Relaxed structures from a DFT study of Ti(OiPr)4 adsorbed on bare Co(0001)

They can include metastable forms and reference structures, such as a clean host or a free molecule. Learned potentials proposed many of the starting structures, and made any amorphous part.

A slab (C12Co112H28O4Ti, net moment 199.9 μB), relaxed in r2SCAN+rVV10 with the first 56 atoms held:
157
Lattice="13.0347 0 0 -6.5174 11.2884 0 0 0 30" pbc="T T F"
Co 3.724 0.537 5
Co 10.242 0.537 5
Co -0.466 1.344 5
Co 6.052 1.344 5
Co 1.862 2.15 5
Co 8.38 2.15 5
Co 4.19 2.957 5
Co 10.707 2.957 5
Co 0 3.763 5
Co 6.517 3.763 5
Co 2.328 4.569 5
Co 8.845 4.569 5
Co -1.862 5.375 5
Co 4.655 5.375 5
Co 0.466 6.182 5
Co 6.983 6.182 5
Co -3.724 6.988 5
Co 2.793 6.988 5
Co -1.397 7.794 5
Co 5.121 7.794 5
Co 0.931 8.601 5
Co 7.448 8.601 5
Co -3.259 9.407 5
Co 3.259 9.407 5
Co -0.931 10.213 5
Co 5.586 10.213 5
Co -5.121 11.02 5
Co 1.397 11.02 5
Co 5.121 0.269 7.001
Co 11.638 0.269 7.001
Co 0.931 1.075 7.001
Co 7.448 1.075 7.001
Co 3.259 1.881 7.001
Co 9.776 1.881 7.001
Co -0.931 2.688 7.001
Co 5.586 2.688 7.001
Co 1.397 3.494 7.001
Co 7.914 3.494 7.001
Co 3.724 4.3 7.001
Co 10.242 4.3 7.001
Co -0.466 5.107 7.001
Co 6.052 5.107 7.001
Co 1.862 5.913 7.001
Co 8.38 5.913 7.001
Co -2.328 6.719 7.001
Co 4.19 6.719 7.001
Co 0 7.526 7.001
Co 6.517 7.526 7.001
Co -4.19 8.332 7.001
Co 2.328 8.332 7.001
Co -1.862 9.138 7.001
Co 4.655 9.138 7.001
Co 0.466 9.945 7.001
Co 6.983 9.945 7.001
Co -3.724 10.751 7.001
Co 2.793 10.751 7.001
Co 10.246 0.554 9.045
Co -0.453 1.353 9.049
Co 4.2 2.96 9.049
Co 6.524 3.772 9.047
Co 2.329 4.57 9.048
Co -3.708 6.993 9.047
Co 0.941 8.608 9.049
Co -3.25 9.418 9.05
Co -5.114 11.024 9.048
Co 1.399 11.025 9.05
Co 3.734 0.543 9.06
Co 6.058 1.349 9.06
Co 1.871 2.154 9.059
Co 8.383 2.158 9.06
Co 10.715 2.966 9.059
Co 0.005 3.771 9.059
Co 8.851 4.572 9.051
Co -1.854 5.382 9.06
Co 4.654 5.402 9.086
Co 0.469 6.193 9.051
Co 6.984 6.21 9.075
Co 2.82 6.991 9.078
Co -1.387 7.804 9.06
Co 7.443 8.591 9.086
Co 3.287 9.411 9.088
Co -0.924 10.222 9.061
Co 5.579 10.204 9.076
Co 5.127 7.801 9.191
Co 11.648 0.311 10.948
Co 5.126 0.272 10.993
Co 0.939 1.081 10.985
Co 7.442 1.089 10.986
Co 3.261 1.869 10.983
Co 9.777 1.902 10.978
Co -0.928 2.7 10.989
Co 5.593 2.684 10.98
Co 1.389 3.487 10.978
Co 7.918 3.495 10.987
Co 3.713 4.259 10.952
Co 10.252 4.302 10.991
Co -0.468 5.107 10.989
Co 6.079 5.094 10.953
Co 1.831 5.903 10.953
Co 8.413 5.895 10.953
Co -2.308 6.719 10.98
Co 0 7.532 10.987
Co -4.141 8.342 10.954
Co 2.306 8.329 10.959
Co -1.844 9.148 10.985
Co 0.465 9.952 10.984
Co 6.991 9.976 10.956
Co -3.715 10.758 10.981
Co 2.77 10.794 10.952
Co 4.165 6.667 11.149
Co 6.58 7.535 11.151
Co 4.624 9.193 11.155
H 3.572 4.337 13.006
H -4.14 7.993 13.043
H 3.241 11.114 13.059
O 4.106 6.306 13.215
O 6.884 7.658 13.221
O 4.342 9.402 13.218
Ti 5.102 7.788 13.714
C 3.726 5.064 13.833
H 1.644 5.591 13.828
H 11.968 0.398 13.939
C 8.149 7.907 13.861
H -5.175 10.034 13.899
C 3.664 10.491 13.872
H 5.765 4.438 14.095
H 8.58 5.814 14.051
H 1.869 9.332 14.108
C 2.401 5.241 14.536
C 11.19 0.044 14.621
C -4.922 9.228 14.595
C 4.853 4.532 14.691
C 8.526 6.7 14.69
C 2.519 9.971 14.711
H 2.064 4.288 14.949
H -3.939 9.447 15.018
H 10.7 0.916 15.06
H 4.593 3.541 15.068
H 1.923 10.808 15.079
H -3.53 6.849 15.15
H 2.489 5.967 15.346
H 7.376 9.212 15.401
H 5.141 10.75 15.419
H 5.045 5.193 15.539
H 7.787 6.526 15.474
O 5.074 7.827 15.501
H 2.89 9.404 15.566
H 2.821 7.703 16.907
C 4.964 8.039 16.898
H 4.881 9.124 17.05
H 7.107 8.025 17.239
H 3.788 6.283 17.331
C 3.712 7.366 17.436
H 6.316 6.455 17.451
C 6.209 7.531 17.605
H 3.592 7.601 18.495
H 6.126 7.716 18.678

A slab (C12Co112H28O4Ti, net moment 199.9 μB), relaxed in r2SCAN+rVV10 with the first 56 atoms held:
157
Lattice="13.0347 0 0 -6.5174 11.2884 0 0 0 30" pbc="T T F"
Co 3.724 0.537 5
Co 10.242 0.537 5
Co -0.466 1.344 5
Co 6.052 1.344 5
Co 1.862 2.15 5
Co 8.38 2.15 5
Co 4.19 2.957 5
Co 10.707 2.957 5
Co 0 3.763 5
Co 6.517 3.763 5
Co 2.328 4.569 5
Co 8.845 4.569 5
Co -1.862 5.375 5
Co 4.655 5.375 5
Co 0.466 6.182 5
Co 6.983 6.182 5
Co -3.724 6.988 5
Co 2.793 6.988 5
Co -1.397 7.794 5
Co 5.121 7.794 5
Co 0.931 8.601 5
Co 7.448 8.601 5
Co -3.259 9.407 5
Co 3.259 9.407 5
Co -0.931 10.213 5
Co 5.586 10.213 5
Co -5.121 11.02 5
Co 1.397 11.02 5
Co 5.121 0.269 7.001
Co 11.638 0.269 7.001
Co 0.931 1.075 7.001
Co 7.448 1.075 7.001
Co 3.259 1.881 7.001
Co 9.776 1.881 7.001
Co -0.931 2.688 7.001
Co 5.586 2.688 7.001
Co 1.397 3.494 7.001
Co 7.914 3.494 7.001
Co 3.724 4.3 7.001
Co 10.242 4.3 7.001
Co -0.466 5.107 7.001
Co 6.052 5.107 7.001
Co 1.862 5.913 7.001
Co 8.38 5.913 7.001
Co -2.328 6.719 7.001
Co 4.19 6.719 7.001
Co 0 7.526 7.001
Co 6.517 7.526 7.001
Co -4.19 8.332 7.001
Co 2.328 8.332 7.001
Co -1.862 9.138 7.001
Co 4.655 9.138 7.001
Co 0.466 9.945 7.001
Co 6.983 9.945 7.001
Co -3.724 10.751 7.001
Co 2.793 10.751 7.001
Co 3.738 0.546 9.047
Co 8.391 2.15 9.048
Co 10.712 2.965 9.047
Co 0.005 3.766 9.049
Co 6.519 3.761 9.043
Co 4.658 5.387 9.049
Co 0.482 6.188 9.046
Co 5.131 7.802 9.05
Co -0.924 10.216 9.049
Co -5.116 11.034 9.046
Co 10.248 0.541 9.062
Co 6.062 1.346 9.06
Co -0.462 1.35 9.059
Co 1.871 2.158 9.056
Co 4.195 2.964 9.058
Co 2.335 4.576 9.057
Co 8.844 4.596 9.078
Co -1.861 5.403 9.087
Co 7.01 6.184 9.083
Co 2.803 6.999 9.062
Co -1.405 7.784 9.08
Co 0.94 8.612 9.05
Co 7.476 8.604 9.087
Co -3.265 9.395 9.08
Co 3.266 9.415 9.063
Co 5.59 10.218 9.052
Co 1.406 11.024 9.063
Co -3.718 6.994 9.193
Co 7.906 3.454 10.943
Co 6.017 5.085 10.947
Co 0.04 7.544 10.949
Co -3.709 10.794 10.943
Co 5.131 0.273 10.984
Co 11.632 0.28 10.988
Co 0.932 1.095 10.976
Co 7.452 1.065 10.989
Co 3.266 1.894 10.985
Co 9.78 1.878 10.984
Co -0.926 2.686 10.982
Co 5.582 2.678 10.977
Co 1.41 3.492 10.983
Co 3.718 4.3 10.987
Co 10.246 4.277 10.955
Co -0.421 5.093 10.954
Co 1.883 5.919 10.979
Co 4.192 6.724 10.987
Co 6.498 7.533 10.961
Co 2.343 8.34 10.992
Co 4.656 9.145 10.987
Co -1.841 9.155 10.96
Co 0.475 9.95 10.986
Co 6.964 9.985 10.956
Co 2.799 10.753 10.995
Co 8.335 5.866 11.151
Co -2.271 6.704 11.159
Co -4.205 8.392 11.156
H -0.216 5.552 13.031
H 6.628 4.261 13.104
H -5.531 10.323 13.065
O 8.099 5.662 13.248
O -1.988 6.556 13.208
O -4.358 8.66 13.225
Ti -3.732 6.981 13.709
H -3.265 11.013 13.69
H -1.932 3.968 13.822
C -0.903 5.856 13.847
C 7.173 4.777 13.916
C -5.012 9.77 13.873
H 8.61 3.182 14.036
H 5.645 6.277 14.073
H 0.176 7.688 14.16
H 6.249 8.649 14.334
C -1.399 4.604 14.534
C -3.965 10.684 14.465
C 7.944 3.739 14.7
C 6.182 5.583 14.724
C -0.146 6.817 14.736
C 6.974 9.284 14.848
H 2.08 0.283 14.891
H -0.55 4.034 14.919
H 0.74 6.327 15.145
H 7.252 3.03 15.159
H 5.449 4.914 15.181
H -3.402 10.17 15.246
H 6.439 10.14 15.263
H -2.065 4.845 15.366
H 8.54 4.21 15.485
H 6.685 6.145 15.513
O -3.644 6.984 15.494
H -0.775 7.152 15.564
H 7.428 8.722 15.667
H -2.051 8.705 16.703
C -3.318 6.958 16.872
H -2.483 6.252 16.99
C -2.865 8.335 17.326
H -3.694 9.043 17.273
H 8.22 5.467 17.352
H 7.685 7.141 17.573
C 8.531 6.458 17.679
H -2.517 8.29 18.36
H 8.798 6.405 18.736

A slab (C12Co112H28O4Ti, net moment 199.6 μB), relaxed in r2SCAN+rVV10 with the first 56 atoms held:
157
Lattice="13.0347 0 0 -6.5174 11.2884 0 0 0 30" pbc="T T F"
Co 3.724 0.537 5
Co 10.242 0.537 5
Co -0.466 1.344 5
Co 6.052 1.344 5
Co 1.862 2.15 5
Co 8.38 2.15 5
Co 4.19 2.957 5
Co 10.707 2.957 5
Co 0 3.763 5
Co 6.517 3.763 5
Co 2.328 4.569 5
Co 8.845 4.569 5
Co -1.862 5.375 5
Co 4.655 5.375 5
Co 0.466 6.182 5
Co 6.983 6.182 5
Co -3.724 6.988 5
Co 2.793 6.988 5
Co -1.397 7.794 5
Co 5.121 7.794 5
Co 0.931 8.601 5
Co 7.448 8.601 5
Co -3.259 9.407 5
Co 3.259 9.407 5
Co -0.931 10.213 5
Co 5.586 10.213 5
Co -5.121 11.02 5
Co 1.397 11.02 5
Co 5.121 0.269 7.001
Co 11.638 0.269 7.001
Co 0.931 1.075 7.001
Co 7.448 1.075 7.001
Co 3.259 1.881 7.001
Co 9.776 1.881 7.001
Co -0.931 2.688 7.001
Co 5.586 2.688 7.001
Co 1.397 3.494 7.001
Co 7.914 3.494 7.001
Co 3.724 4.3 7.001
Co 10.242 4.3 7.001
Co -0.466 5.107 7.001
Co 6.052 5.107 7.001
Co 1.862 5.913 7.001
Co 8.38 5.913 7.001
Co -2.328 6.719 7.001
Co 4.19 6.719 7.001
Co 0 7.526 7.001
Co 6.517 7.526 7.001
Co -4.19 8.332 7.001
Co 2.328 8.332 7.001
Co -1.862 9.138 7.001
Co 4.655 9.138 7.001
Co 0.466 9.945 7.001
Co 6.983 9.945 7.001
Co -3.724 10.751 7.001
Co 2.793 10.751 7.001
Co 3.775 0.608 9.039
Co 10.247 0.55 9.042
Co 0.941 8.601 9.044
Co -3.238 9.339 9.034
Co -5.166 11.03 9.018
Co 1.404 11.029 9.047
Co 6.074 1.347 9.064
Co -0.455 1.364 9.069
Co 1.89 2.132 9.11
Co 8.388 2.166 9.059
Co 4.184 2.961 9.094
Co 10.711 2.969 9.06
Co 0.011 3.77 9.054
Co 6.522 3.77 9.053
Co 2.337 4.571 9.056
Co 8.852 4.58 9.064
Co -1.856 5.383 9.054
Co 4.665 5.377 9.062
Co 0.479 6.18 9.06
Co 6.989 6.19 9.062
Co -3.731 6.999 9.093
Co 2.804 6.988 9.06
Co -1.374 7.798 9.063
Co 5.13 7.799 9.053
Co 7.48 8.621 9.111
Co 3.266 9.413 9.052
Co -0.938 10.225 9.097
Co 5.594 10.211 9.077
Co -3.709 10.754 10.738
Co 11.592 0.292 10.95
Co 7.462 1.085 10.975
Co 9.776 1.904 10.983
Co -0.925 2.716 10.975
Co 5.596 2.68 10.971
Co 1.396 3.487 10.979
Co 7.912 3.499 10.988
Co 3.722 4.293 10.992
Co 10.24 4.316 10.987
Co -0.464 5.119 10.987
Co 6.052 5.101 10.985
Co 1.876 5.909 10.985
Co 8.376 5.924 10.994
Co -2.31 6.734 10.971
Co 4.199 6.711 10.987
Co 0.012 7.518 10.971
Co 6.522 7.537 10.979
Co 2.347 8.317 10.974
Co 4.655 9.122 10.976
Co 0.536 9.927 10.954
Co 2.804 10.752 10.969
Co 5.138 0.256 11.092
Co 0.901 1.061 11.065
Co -1.852 9.168 11.071
Co 6.946 9.971 11.103
Co 3.252 1.873 11.241
Co -4.184 8.35 11.211
O -1.651 10.421 12.825
Ti -3.724 10.747 12.894
O -5.759 11.067 12.853
H 11.892 0.546 12.991
H 0.246 9.629 12.953
O 3.11 1.345 13.267
O -4 8.856 13.259
H 3.461 4.021 13.438
H 8.619 6.171 13.39
H 6.823 0.77 13.582
C -0.514 10.064 13.645
C 12.665 0.142 13.682
H 5.335 9.435 13.669
H 4.877 2.079 13.987
H 7.275 8.133 14.005
H 0.45 2.092 14.055
H -1.356 8.137 14.08
C 3.818 2.06 14.28
C 8.822 6.693 14.332
C -4.694 8.129 14.273
C 0.13 11.26 14.31
C 3.313 3.486 14.382
C 5.535 10.239 14.383
H -3.137 6.648 14.517
C 0.003 1.27 14.616
H 2.247 3.506 14.618
C -0.881 8.963 14.612
H 1.1 10.961 14.715
H 4.581 10.54 14.823
H 6.04 0.361 15.128
H -0.889 1.637 15.127
H 8.303 6.152 15.127
H 0.018 8.592 15.109
H 3.858 4.025 15.16
H 6.176 9.862 15.18
H 0.714 0.926 15.37
H -1.566 9.336 15.376
H 3.906 0.272 15.513
H -4.716 9.889 15.549
C 3.671 1.335 15.611
C -4.502 8.818 15.617
H 2.652 1.432 15.988
H -3.478 8.69 15.97
H 4.349 1.759 16.355
H 7.861 8.391 16.365

The free adsorbate (C12H28O4Ti), relaxed in r2SCAN+rVV10:
45
C12H28O4Ti
Ti -0.047 0.105 -0.776
C -1.354 -0.693 2.456
C -0.287 0.378 2.315
C 0.925 0.101 3.187
O 0.128 0.487 0.971
H -2.198 -0.489 1.796
H -0.941 -1.667 2.184
H -1.715 -0.743 3.485
H -0.716 1.351 2.6
H 1.361 -0.865 2.922
H 1.682 0.873 3.045
H 0.644 0.078 4.241
C -0.33 -3.405 -1.104
C -1.548 -2.532 -1.357
C -2.768 -3.006 -0.584
O -1.276 -1.193 -1
H 0.533 -3.024 -1.65
H -0.09 -3.408 -0.038
H -0.519 -4.434 -1.418
H -1.781 -2.545 -2.431
H -3.615 -2.344 -0.766
H -3.045 -4.018 -0.885
H -2.555 -3.008 0.487
C 3.453 -0.881 -0.074
C 2.937 -0.19 -1.325
C 3.226 1.303 -1.319
O 1.546 -0.408 -1.45
H 4.536 -0.769 0.013
H 2.985 -0.44 0.81
H 3.214 -1.944 -0.099
H 3.407 -0.643 -2.208
H 2.773 1.765 -0.438
H 2.807 1.774 -2.209
H 4.301 1.491 -1.295
C -0.411 3.754 -0.511
C -1.304 2.8 -1.287
C -2.572 2.451 -0.522
O -0.583 1.627 -1.604
H -0.933 4.69 -0.298
H 0.49 3.98 -1.081
H -0.116 3.295 0.436
H -1.583 3.265 -2.242
H -3.178 3.341 -0.344
H -3.168 1.728 -1.08
H -2.313 2.013 0.447

A slab (C12Co112H28O4Ti, net moment 186.1 μB), relaxed in rev-vdW-DF2 with the first 56 atoms held:
157
Lattice="13.0856 0 0 -6.5428 11.3324 0 0 0 30.117" pbc="T T F"
Co 3.738 0.539 5.019
Co 10.282 0.539 5.019
Co -0.468 1.349 5.019
Co 6.076 1.349 5.019
Co 1.869 2.158 5.019
Co 8.413 2.158 5.019
Co 4.206 2.969 5.019
Co 10.749 2.969 5.019
Co 0 3.778 5.019
Co 6.542 3.778 5.019
Co 2.337 4.587 5.019
Co 8.879 4.587 5.019
Co -1.869 5.396 5.019
Co 4.673 5.396 5.019
Co 0.468 6.206 5.019
Co 7.01 6.206 5.019
Co -3.739 7.015 5.019
Co 2.804 7.015 5.019
Co -1.402 7.824 5.019
Co 5.141 7.824 5.019
Co 0.935 8.634 5.019
Co 7.477 8.634 5.019
Co -3.272 9.444 5.019
Co 3.272 9.444 5.019
Co -0.935 10.253 5.019
Co 5.608 10.253 5.019
Co -5.141 11.063 5.019
Co 1.402 11.063 5.019
Co 5.141 0.27 7.028
Co 11.683 0.27 7.028
Co 0.935 1.079 7.028
Co 7.477 1.079 7.028
Co 3.272 1.888 7.028
Co 9.814 1.888 7.028
Co -0.935 2.698 7.028
Co 5.608 2.698 7.028
Co 1.402 3.508 7.028
Co 7.945 3.508 7.028
Co 3.738 4.317 7.028
Co 10.282 4.317 7.028
Co -0.468 5.127 7.028
Co 6.076 5.127 7.028
Co 1.869 5.936 7.028
Co 8.413 5.936 7.028
Co -2.337 6.745 7.028
Co 4.206 6.745 7.028
Co 0 7.555 7.028
Co 6.542 7.555 7.028
Co -4.206 8.364 7.028
Co 2.337 8.364 7.028
Co -1.869 9.174 7.028
Co 4.673 9.174 7.028
Co 0.468 9.984 7.028
Co 7.01 9.984 7.028
Co -3.739 10.793 7.028
Co 2.804 10.793 7.028
Co 3.747 0.538 9.073
Co 10.29 0.543 9.057
Co -0.455 1.349 9.064
Co 6.082 1.347 9.073
Co 1.879 2.156 9.07
Co 8.417 2.156 9.07
Co 4.217 2.964 9.061
Co 10.757 2.969 9.071
Co 0.005 3.777 9.071
Co 6.551 3.777 9.063
Co 2.339 4.586 9.057
Co 8.885 4.581 9.064
Co -1.862 5.395 9.072
Co 4.676 5.416 9.088
Co 0.471 6.21 9.064
Co 7.007 6.227 9.087
Co -3.729 7.012 9.058
Co 2.834 7.013 9.09
Co -1.395 7.828 9.07
Co 0.942 8.634 9.066
Co 7.468 8.62 9.09
Co -3.265 9.447 9.063
Co 3.299 9.436 9.092
Co 5.601 10.232 9.09
Co -0.928 10.253 9.073
Co -5.135 11.062 9.065
Co 1.406 11.06 9.064
Co 5.147 7.823 9.201
Co 5.147 0.27 11.022
Co 11.701 0.307 10.98
Co 0.946 1.086 11.018
Co 7.473 1.086 11.018
Co 3.277 1.873 11.015
Co 9.819 1.9 11.008
Co -0.927 2.705 11.02
Co 5.618 2.689 11.011
Co 1.398 3.499 11.006
Co 7.955 3.498 11.018
Co 3.732 4.272 10.975
Co 10.294 4.312 11.021
Co -0.469 5.124 11.019
Co 6.103 5.099 10.986
Co 1.836 5.927 10.983
Co 8.446 5.907 10.982
Co -2.32 6.742 11.008
Co -0.004 7.557 11.018
Co -4.157 8.372 10.978
Co 2.31 8.364 10.993
Co -1.852 9.181 11.017
Co 0.468 9.986 11.015
Co 7.029 10.012 10.99
Co -3.728 10.798 11.013
Co 2.783 10.828 10.979
Co 4.181 6.684 11.162
Co 6.611 7.555 11.164
Co 4.644 9.224 11.172
H 3.522 4.352 13.005
H -4.132 7.952 13.048
H 3.323 11.176 13.093
O 4.108 6.316 13.225
O 6.928 7.644 13.234
O 4.393 9.432 13.239
Ti 5.135 7.792 13.722
C 3.692 5.076 13.845
H 1.611 5.649 13.818
C 8.209 7.851 13.878
C 3.718 10.524 13.91
H 12.079 0.353 14.041
H 8.607 5.734 13.995
H -5.117 9.994 13.979
H 5.721 4.383 14.111
H 1.879 9.4 14.072
C 2.359 5.281 14.538
C 11.272 0 14.702
C 4.802 4.504 14.707
C 8.577 6.608 14.665
C -4.877 9.155 14.653
C 2.539 10.007 14.712
H 1.996 4.325 14.946
H 10.784 0.881 15.147
H 4.507 3.51 15.076
H -3.511 6.727 15.115
H -3.877 9.338 15.075
H 1.952 10.855 15.096
H 2.45 6.008 15.357
H 7.846 6.416 15.464
O 5.111 7.809 15.519
H 7.476 9.136 15.473
H 5.169 10.726 15.509
H 5.014 5.154 15.569
H 2.876 9.399 15.564
H 2.849 7.733 16.939
C 5.015 7.988 16.928
H 4.975 9.081 17.109
H 3.77 6.26 17.347
H 7.169 7.894 17.265
H 6.321 6.334 17.441
C 3.736 7.353 17.463
C 6.248 7.417 17.622
H 3.628 7.582 18.534
H 6.172 7.581 18.707

A slab (C12Co112H28O4Ti, net moment 188.5 μB), relaxed in vdW-DF2 with the first 56 atoms held:
157
Lattice="13.4975 0 0 -6.7487 11.6892 0 0 0 31.065" pbc="T T F"
Co 3.856 0.556 5.177
Co 10.606 0.556 5.177
Co -0.483 1.392 5.177
Co 6.267 1.392 5.177
Co 1.928 2.226 5.177
Co 8.678 2.226 5.177
Co 4.339 3.062 5.177
Co 11.087 3.062 5.177
Co 0 3.897 5.177
Co 6.748 3.897 5.177
Co 2.411 4.731 5.177
Co 9.159 4.731 5.177
Co -1.928 5.566 5.177
Co 4.82 5.566 5.177
Co 0.482 6.402 5.177
Co 7.231 6.402 5.177
Co -3.856 7.236 5.177
Co 2.892 7.236 5.177
Co -1.447 8.071 5.177
Co 5.303 8.071 5.177
Co 0.964 8.906 5.177
Co 7.712 8.906 5.177
Co -3.375 9.741 5.177
Co 3.375 9.741 5.177
Co -0.964 10.576 5.177
Co 5.784 10.576 5.177
Co -5.303 11.411 5.177
Co 1.447 11.411 5.177
Co 5.303 0.279 7.249
Co 12.051 0.279 7.249
Co 0.964 1.113 7.249
Co 7.712 1.113 7.249
Co 3.375 1.948 7.249
Co 10.123 1.948 7.249
Co -0.964 2.783 7.249
Co 5.784 2.783 7.249
Co 1.447 3.618 7.249
Co 8.195 3.618 7.249
Co 3.856 4.453 7.249
Co 10.606 4.453 7.249
Co -0.483 5.288 7.249
Co 6.267 5.288 7.249
Co 1.928 6.123 7.249
Co 8.677 6.123 7.249
Co -2.411 6.957 7.249
Co 4.339 6.957 7.249
Co 0 7.793 7.249
Co 6.748 7.793 7.249
Co -4.339 8.628 7.249
Co 2.411 8.628 7.249
Co -1.928 9.462 7.249
Co 4.82 9.462 7.249
Co 0.483 10.298 7.249
Co 7.231 10.298 7.249
Co -3.856 11.133 7.249
Co 2.892 11.133 7.249
Co 10.615 0.564 9.343
Co 4.352 3.059 9.35
Co 2.415 4.731 9.346
Co -3.843 7.234 9.345
Co -3.363 9.748 9.349
Co 1.45 11.411 9.349
Co 3.867 0.558 9.363
Co -0.466 1.395 9.351
Co 6.276 1.392 9.363
Co 1.941 2.227 9.36
Co 8.684 2.227 9.361
Co 11.098 3.065 9.36
Co 0.008 3.898 9.36
Co 6.759 3.898 9.353
Co 9.167 4.727 9.353
Co -1.918 5.567 9.361
Co 4.826 5.59 9.381
Co 0.488 6.408 9.352
Co 7.231 6.425 9.381
Co 2.926 7.236 9.382
Co -1.436 8.076 9.361
Co 0.974 8.907 9.353
Co 7.706 8.894 9.38
Co 3.405 9.735 9.381
Co -0.955 10.579 9.363
Co 5.78 10.557 9.381
Co -5.294 11.413 9.352
Co 5.312 8.073 9.493
Co 12.068 0.32 11.323
Co 3.851 4.412 11.319
Co 6.294 5.263 11.337
Co 1.901 6.116 11.328
Co 8.713 6.1 11.329
Co -4.286 8.639 11.317
Co 2.386 8.632 11.34
Co 7.255 10.33 11.336
Co 2.871 11.17 11.316
Co 5.311 0.281 11.367
Co 0.977 1.123 11.363
Co 7.711 1.122 11.363
Co 3.383 1.938 11.362
Co 10.13 1.96 11.353
Co -0.954 2.794 11.365
Co 5.795 2.78 11.359
Co 1.447 3.615 11.353
Co 8.207 3.613 11.364
Co 10.619 4.451 11.365
Co -0.48 5.289 11.364
Co -2.393 6.957 11.354
Co 0 7.797 11.363
Co -1.909 9.472 11.362
Co 0.485 10.303 11.361
Co -3.843 11.139 11.359
Co 4.321 6.909 11.499
Co 6.815 7.8 11.497
Co 4.796 9.516 11.502
H 3.547 4.722 13.631
H -4.388 8.054 13.649
H 3.67 11.526 13.67
O 4.297 6.623 13.839
O 4.574 9.692 13.843
O 7.071 7.923 13.853
H 1.731 6.177 14.449
C 3.755 5.404 14.467
C 8.398 8.021 14.485
Ti 5.304 8.079 14.457
C 3.993 10.88 14.495
H 12.667 0.179 14.643
H -5.171 10.183 14.615
H 8.593 5.87 14.651
H 2.049 9.939 14.689
H 5.722 4.553 14.801
C 2.431 5.733 15.161
C 8.672 6.75 15.294
C -4.975 9.33 15.27
C 2.76 10.486 15.313
C 5.074 11.619 15.29
C 4.806 4.744 15.366
H 1.981 4.818 15.556
H 11.414 0.862 15.691
H 4.426 3.785 15.728
H -3.813 6.782 15.706
H -3.958 9.43 15.66
H 2.262 11.387 15.684
H 2.584 6.432 15.986
H 7.963 6.648 16.119
H 7.823 9.361 16.109
H 5.436 11.012 16.125
H 5.045 5.372 16.229
H 3.034 9.865 16.169
O 5.282 8.112 16.264
H 3.019 8.176 17.699
C 5.192 8.343 17.692
H 5.189 9.432 17.829
H 7.342 8.189 18.017
H 3.864 6.677 18.126
H 6.461 6.667 18.237
C 3.877 7.764 18.232
C 6.42 7.747 18.394
H 3.774 8.009 19.292
H 6.361 7.939 19.468

The free adsorbate (C12H28O4Ti), relaxed in rev-vdW-DF2:
45
C12H28O4Ti
Ti -0.015 0.559 -0.555
C -1.903 0.763 2.615
C -0.394 0.557 2.567
C 0.061 -0.621 3.422
O 0.033 0.35 1.234
H -2.201 1.594 1.96
H -2.42 -0.147 2.274
H -2.23 0.988 3.64
H 0.106 1.477 2.933
H -0.423 -1.548 3.078
H 1.15 -0.751 3.353
H -0.205 -0.46 4.477
C -2.459 -0.16 -3.139
C -2.851 0.453 -1.798
C -3.616 -0.526 -0.913
O -1.697 0.923 -1.121
H -1.909 0.571 -3.748
H -1.812 -1.035 -2.98
H -3.353 -0.478 -3.696
H -3.49 1.339 -1.983
H -3.876 -0.057 0.046
H -4.544 -0.851 -1.406
H -2.999 -1.416 -0.711
C -0.126 -3.108 -0.441
C 1.015 -2.309 -1.064
C 2.268 -2.319 -0.194
O 0.601 -0.973 -1.301
H 0.165 -4.16 -0.301
H -0.389 -2.685 0.541
H -1.015 -3.078 -1.085
H 1.26 -2.746 -2.052
H 2.048 -1.87 0.787
H 3.073 -1.743 -0.671
H 2.623 -3.349 -0.037
C 3.439 1.666 -1.049
C 2.277 2.606 -0.744
C 2.305 3.112 0.696
O 1.042 1.968 -1.01
H 4.402 2.188 -0.942
H 3.362 1.279 -2.074
H 3.428 0.812 -0.353
H 2.336 3.476 -1.428
H 3.232 3.672 0.895
H 1.449 3.774 0.885
H 2.252 2.263 1.395

The free adsorbate (C12H28O4Ti), relaxed in vdW-DF2:
45
C12H28O4Ti
Ti -0.037 0.601 -0.583
C -2.015 0.667 2.644
C -0.483 0.581 2.586
C 0.082 -0.547 3.461
O -0.051 0.374 1.23
H -2.38 1.462 1.992
H -2.459 -0.278 2.319
H -2.346 0.873 3.665
H -0.056 1.538 2.915
H -0.327 -1.511 3.147
H 1.17 -0.588 3.376
H -0.178 -0.385 4.51
C -2.499 -0.228 -3.19
C -2.891 0.465 -1.875
C -3.655 -0.467 -0.921
O -1.718 0.987 -1.22
H -1.956 0.464 -3.836
H -1.858 -1.09 -2.991
H -3.392 -0.57 -3.72
H -3.522 1.333 -2.103
H -3.904 0.054 0.004
H -4.583 -0.812 -1.386
H -3.046 -1.342 -0.674
C -0.091 -3.083 -0.328
C 1.007 -2.318 -1.086
C 2.351 -2.327 -0.342
O 0.59 -0.958 -1.324
H 0.193 -4.13 -0.196
H -0.249 -2.638 0.658
H -1.032 -3.048 -0.881
H 1.143 -2.773 -2.075
H 2.24 -1.865 0.643
H 3.102 -1.771 -0.906
H 2.707 -3.352 -0.207
C 3.481 1.643 -1.037
C 2.342 2.62 -0.701
C 2.379 3.088 0.763
O 1.065 2.022 -0.993
H 4.451 2.132 -0.914
H 3.394 1.297 -2.068
H 3.446 0.773 -0.375
H 2.423 3.496 -1.357
H 3.318 3.606 0.976
H 1.552 3.773 0.962
H 2.293 2.232 1.438
